Relaxed structures: Fm-3m TiN(100) on Fm-3m Li2Se(111)

5 cells of TiN(100) on 3 of Li2Se(111), with [001] along [10-1]; the film is strained by +3.4% and −0.5% in the plane and −0.3% along its normal. The learned potential PET-MAD placed the film on the substrate, for up to three pairs of terminations. DFT then relaxed up to 6 Å on each side of the interface, with the rest of the substrate held and the rest of the film rigid, and the same atoms of each slab alone.

The interface (36 Li, 30 N, 18 Se and 30 Ti atoms), relaxed in r2SCAN+rVV10:
114
Lattice="4.2101 0 0 -2.105 10.9381 0 0 0 44.8" pbc="T T F"
Li 0.002 0.001 6.653
Li 2.107 3.648 6.653
Li 0.002 7.293 6.653
Se 2.106 1.215 7.326
Se 0.001 4.861 7.326
Se 2.106 8.507 7.326
Li 0.004 2.435 8.223
Li 2.109 6.081 8.223
Li 0.004 9.727 8.223
Li 2.104 1.214 9.915
Li -0.001 4.86 9.915
Li 2.104 8.506 9.915
Se -0.003 2.43 10.786
Se 2.102 6.076 10.786
Se -0.003 9.722 10.786
Li 0 0 11.628
Li 2.105 3.646 11.628
Li 0 7.292 11.628
Li 0 2.431 13.347
Li 2.105 6.077 13.347
Li 0 9.723 13.347
Se 0 0 14.206
Se 2.105 3.646 14.206
Se 0 7.292 14.206
Li 2.105 1.215 15.065
Li 0 4.861 15.065
Li 2.105 8.507 15.065
Li 0 0 16.784
Li 2.105 3.646 16.784
Li 0 7.292 16.784
Se 2.105 1.215 17.643
Se 0 4.861 17.643
Se 2.105 8.507 17.643
Li 0 2.431 18.503
Li 2.105 6.077 18.503
Li 0 9.723 18.503
Li 2.105 1.215 20.221
Li 0 4.861 20.221
Li 2.105 8.507 20.221
Se 0.001 2.433 21.077
Se 2.106 6.076 21.091
Se 0.002 9.733 21.053
Li 0.004 0.017 21.912
Li 0.002 7.316 21.92
Li 2.107 3.623 21.99
Li 0.008 9.727 23.59
Li 0.005 2.339 23.681
Li 2.109 6.242 23.652
Se 0.01 0 24.506
Se 0.005 7.378 24.494
Se 2.109 3.551 24.564
Li 0.004 4.869 24.762
Li 2.116 0.898 25.484
Li 2.117 8.685 25.458
N 2.124 0.391 27.515
N 2.123 9.028 27.535
Ti 0.018 0.4 27.647
N 0.021 2.599 27.609
Ti 2.126 2.693 27.713
N 2.126 4.766 27.678
N 0.019 6.88 27.695
Ti 0.019 8.985 27.724
Ti 0.021 4.752 27.827
Ti 2.125 6.84 27.804
N 0.021 0.36 29.674
Ti 2.127 0.374 29.664
Ti 0.019 2.511 29.741
N 2.124 2.541 29.719
N 0.019 9.12 29.703
Ti 2.123 9.133 29.708
N 0.02 4.727 29.774
Ti 2.125 4.718 29.808
Ti 0.021 6.932 29.801
N 2.126 6.923 29.764
Ti 0.018 0.354 31.784
N 2.124 0.361 31.831
Ti 2.128 2.539 31.813
Ti 0.018 4.732 31.843
Ti 2.126 6.932 31.838
Ti 0.021 9.12 31.798
N 2.126 9.114 31.843
N 0.021 2.544 31.859
N 2.124 4.735 31.891
N 0.021 6.924 31.888
N 0.021 0.358 33.935
N 2.126 2.545 33.935
N 0.021 4.733 33.935
N 2.126 6.921 33.935
N 0.021 9.108 33.935
Ti 2.124 0.359 33.962
Ti 0.019 2.546 33.962
Ti 2.124 4.734 33.962
Ti 0.019 6.921 33.962
Ti 2.124 9.109 33.962
Ti 0.019 0.357 36.035
Ti 2.124 2.545 36.035
Ti 0.019 4.732 36.035
Ti 2.124 6.92 36.035
Ti 0.019 9.107 36.035
N 2.125 0.356 36.055
N 0.02 2.544 36.055
N 2.125 4.732 36.055
N 0.02 6.919 36.055
N 2.125 9.107 36.055
Ti 2.126 0.355 38.023
Ti 0.021 2.543 38.023
Ti 2.126 4.731 38.023
Ti 0.021 6.918 38.023
Ti 2.126 9.106 38.023
N 0.022 0.359 38.192
N 2.127 2.547 38.192
N 0.022 4.734 38.192
N 2.127 6.922 38.192
N 0.022 9.11 38.192

The strained slab of Fm-3m TiN(100) alone (30 N and 30 Ti atoms), relaxed in r2SCAN+rVV10:
60
Lattice="4.2101 0 0 -2.105 10.9381 0 0 0 24" pbc="T T F"
N 2.136 0.372 6.698
N 0.031 2.56 6.698
N 2.136 4.747 6.698
N 0.031 6.935 6.698
N 2.136 9.123 6.698
Ti 0.031 0.372 6.856
Ti 2.136 2.559 6.856
Ti 0.031 4.747 6.856
Ti 2.136 6.935 6.856
Ti 0.031 9.123 6.856
N 0.031 0.372 8.829
N 2.136 2.56 8.829
N 0.031 4.747 8.829
N 2.136 6.935 8.829
N 0.031 9.123 8.829
Ti 2.136 0.373 8.856
Ti 0.031 2.56 8.856
Ti 2.135 4.749 8.856
Ti 0.031 6.936 8.856
Ti 2.136 9.123 8.856
Ti 0.031 0.372 10.918
Ti 2.136 2.559 10.918
Ti 0.031 4.747 10.918
Ti 2.136 6.935 10.918
Ti 0.031 9.122 10.918
N 2.136 0.373 10.968
N 0.031 2.56 10.969
N 2.136 4.748 10.969
N 0.031 6.935 10.968
N 2.136 9.123 10.969
N 0.032 0.373 13.039
N 2.137 2.561 13.039
N 0.032 4.748 13.039
N 2.137 6.936 13.039
N 0.032 9.123 13.039
Ti 2.135 0.374 13.066
Ti 0.03 2.561 13.066
Ti 2.135 4.749 13.066
Ti 0.03 6.936 13.066
Ti 2.135 9.124 13.066
Ti 0.03 0.372 15.139
Ti 2.135 2.56 15.139
Ti 0.03 4.747 15.139
Ti 2.135 6.935 15.139
Ti 0.03 9.123 15.139
N 2.136 0.372 15.159
N 0.031 2.559 15.159
N 2.136 4.747 15.159
N 0.031 6.934 15.159
N 2.136 9.122 15.159
Ti 2.137 0.37 17.127
Ti 0.032 2.558 17.127
Ti 2.137 4.746 17.127
Ti 0.032 6.933 17.127
Ti 2.137 9.121 17.127
N 0.033 0.374 17.296
N 2.138 2.562 17.296
N 0.033 4.749 17.296
N 2.138 6.937 17.296
N 0.033 9.125 17.296
